Relaxed structures: I4/mcm CoSn2(100) on P63mc ZnO(10-10)

1 cell of CoSn2(100) on 2 of ZnO(10-10), with [001] along [0001]; the film is strained by +2.8% and −4.0% in the plane and +0.7% along its normal. The learned potential PET-MAD placed the film on the substrate, for up to three pairs of terminations. DFT then relaxed up to 6 Å on each side of the interface, with the rest of the substrate held and the rest of the film rigid, and the same atoms of each slab alone.

The interface (8 Co, 32 O, 16 Sn and 32 Zn atoms), relaxed in r2SCAN+rVV10:
88
Lattice="0 5.2019 0 -6.4641 0 0 0 0 48" pbc="T T F"
O -4.851 3.217 6.925
O -1.619 3.217 6.925
Zn -4.855 5.027 7.249
Zn -1.623 5.027 7.249
Zn -3.235 2.608 7.727
Zn -0.003 2.608 7.727
O -3.239 0.644 7.854
O -0.007 0.644 7.854
O -3.233 3.235 9.683
O -0.001 3.235 9.683
Zn -3.233 5.194 9.756
Zn -0.002 5.194 9.756
O -4.849 0.644 10.633
O -1.617 0.644 10.633
Zn -4.849 2.624 10.601
Zn -1.617 2.624 10.601
Zn -4.848 0.002 12.487
Zn -1.616 0.002 12.487
O -4.848 3.228 12.487
O -1.616 3.228 12.487
O -3.232 0.627 13.42
O 0 0.627 13.42
Zn -3.232 2.603 13.42
Zn 0 2.603 13.42
Zn -3.232 0.002 15.286
Zn 0 0.002 15.286
O -3.232 3.228 15.286
O 0 3.228 15.286
O -4.848 0.627 16.219
O -1.616 0.627 16.219
Zn -4.848 2.603 16.219
Zn -1.616 2.603 16.219
Zn -4.848 0.002 18.085
Zn -1.616 0.002 18.085
O -4.848 3.228 18.085
O -1.616 3.228 18.085
O -3.232 0.627 19.018
O 0 0.627 19.018
Zn -3.232 2.603 19.018
Zn 0 2.603 19.018
Zn -3.232 0.002 20.884
Zn 0 0.002 20.884
O -3.232 3.228 20.884
O 0 3.228 20.884
O -4.848 0.627 21.817
O -1.616 0.627 21.817
Zn -4.848 2.603 21.817
Zn -1.616 2.603 21.817
Zn -4.849 0.006 23.678
Zn -1.612 0.004 23.687
O -4.848 3.239 23.661
O -1.605 3.228 23.685
O -6.457 0.625 24.628
O -3.236 0.625 24.615
Zn -6.44 2.595 24.585
Zn -3.244 2.593 24.561
O -3.278 3.24 26.42
Zn -6.439 0.016 26.507
Zn -3.26 0.015 26.494
O -6.395 3.234 26.457
Zn -1.612 2.663 27.148
O -1.618 0.668 27.353
O -4.846 0.611 27.493
Zn -4.816 2.552 27.521
Sn -4.874 4.436 29.381
Sn -1.746 1.407 29.511
Co -0.058 2.91 30.792
Co -0.036 0.302 30.916
Sn -4.329 1.621 31.42
Sn -2.25 4.189 31.405
Sn -5.36 4.189 32.748
Sn -1.182 1.619 32.765
Co -3.28 0.312 33.666
Co -3.269 2.915 33.738
Sn -5.442 1.609 34.79
Sn -1.103 4.204 34.789
Sn -2.209 1.608 35.858
Sn -4.338 4.205 35.859
Co -0.041 0.304 36.89
Co -0.042 2.906 36.888
Sn -4.423 1.607 37.873
Sn -2.122 4.208 37.876
Sn -1.075 1.607 39.243
Sn -5.472 4.209 39.245
Co -3.273 0.307 39.763
Co -3.274 2.907 39.764
Sn -4.947 1.605 41.164
Sn -1.594 4.208 41.155

The strained slab of I4/mcm CoSn2(100) alone (8 Co and 16 Sn atoms), relaxed in r2SCAN+rVV10:
24
Lattice="0 5.2019 0 -6.4641 0 0 0 0 25.6" pbc="T T F"
Sn -1.699 1.613 6.939
Sn -4.82 4.214 6.939
Co -0.027 0.314 8.335
Co -0.027 2.913 8.335
Sn -4.289 1.614 8.862
Sn -2.228 4.214 8.86
Sn -1.194 1.613 10.221
Sn -5.325 4.215 10.221
Co -3.26 0.313 11.2
Co -3.259 2.915 11.2
Sn -5.428 1.617 12.268
Sn -1.089 4.211 12.267
Sn -2.196 1.615 13.336
Sn -4.325 4.213 13.337
Co -0.027 0.312 14.368
Co -0.029 2.913 14.366
Sn -4.41 1.614 15.35
Sn -2.108 4.216 15.354
Sn -1.062 1.615 16.721
Sn -5.459 4.216 16.723
Co -3.26 0.314 17.241
Co -3.261 2.915 17.241
Sn -4.933 1.613 18.642
Sn -1.581 4.215 18.632
